Relaxed point defects in MgSb2Se4 (C2/m)

Each is one defect in a periodic cell, named by the atoms that it adds and removes. Nearby atoms may have rearranged, and its site needn't be the most stable one. Unless it was free, the lattice is the bulk crystal's, which may come from another functional.

One Sb vacancy (Mg10Sb19Se40), relaxed in r2SCAN+rVV10:
69
Lattice="-6.6584 9.9256 0.0113 0 -19.8512 0 -19.8261 19.8512 14.1901" pbc="T T T"
Mg -6.683 -5.959 0.035
Mg -6.654 1.97 0.035
Mg -6.676 9.907 0.058
Se -4.81 -11.942 0.603
Se -4.861 -7.952 0.611
Se -4.848 -3.994 0.599
Se -4.85 -0.031 0.606
Se -4.858 3.958 0.61
Sb -2.774 -13.881 1.889
Sb -2.744 -9.952 1.864
Sb -2.734 -5.926 1.857
Sb -2.682 -1.951 1.881
Sb -9.316 11.878 1.917
Se -7.63 -5.97 2.547
Se -7.646 -1.999 2.468
Se -7.668 1.977 2.53
Se -7.62 5.944 2.482
Se -7.598 -9.945 2.579
Se -10.869 -2.196 4.34
Se -10.997 -6.014 4.517
Se -11.01 5.905 4.547
Se -11.022 9.943 4.517
Se -11.416 1.34 5.122
Sb -12.541 -3.89 5.21
Sb -12.637 7.862 5.298
Sb -12.675 11.906 5.325
Sb -12.737 3.765 5.488
Se -14.853 -1.964 6.237
Se -14.891 2.083 6.374
Se -14.792 5.909 6.351
Se -14.791 9.971 6.363
Se -14.868 13.89 6.363
Mg -9.952 -1.933 6.81
Mg -9.891 6.021 6.994
Mg -9.941 9.889 6.984
Mg -9.963 -5.947 7.059
Se -11.715 0.204 7.219
Mg -16.484 11.982 7.234
Se -11.638 -3.911 7.701
Se -11.692 7.928 7.754
Se -11.681 11.905 7.763
Se -11.688 4.01 7.871
Sb -13.863 -1.888 8.619
Sb -13.907 2.005 8.793
Sb -13.913 5.993 8.816
Sb -13.851 9.913 8.815
Sb -13.791 13.943 8.767
Se -15.663 7.99 9.437
Se -15.602 0.006 9.5
Se -15.418 16.001 9.538
Se -15.56 3.972 9.613
Se -15.438 11.964 9.672
Se -18.879 3.949 11.706
Se -18.879 7.918 11.684
Se -18.861 11.893 11.711
Se -18.819 15.867 11.679
Se -18.86 19.821 11.733
Sb -23.741 7.909 12.345
Sb -23.807 15.866 12.34
Sb -23.794 11.886 12.353
Sb -23.796 19.826 12.353
Sb -23.749 23.792 12.381
Se -21.659 5.932 13.599
Se -21.659 9.93 13.616
Se -21.66 13.876 13.615
Se -21.636 17.854 13.612
Se -21.648 21.822 13.624
Mg -19.836 7.921 14.17
Mg -19.822 15.859 14.159
